Relaxed crystal structures

BiCuSe2 (R-3m), relaxed in r2SCAN:
{"group": "R-3m", "cell": {"a": 4.034, "c": 19.092}, "sites": [["Cu", "3a", 0, 0, 0], ["Bi", "3b", 0, 0, 0.5], ["Se", "6c", 0, 0, 0.2621]]}

NaCuSe (P4/nmm), relaxed in r2SCANh:
{"group": "P4/nmm", "origin": 2, "cell": {"a": 4.057, "c": 6.813}, "sites": [["Cu", "2a", 0.75, 0.25, 0], ["Se", "2c", 0.25, 0.25, 0.2232], ["Na", "2c", 0.25, 0.25, 0.662]]}
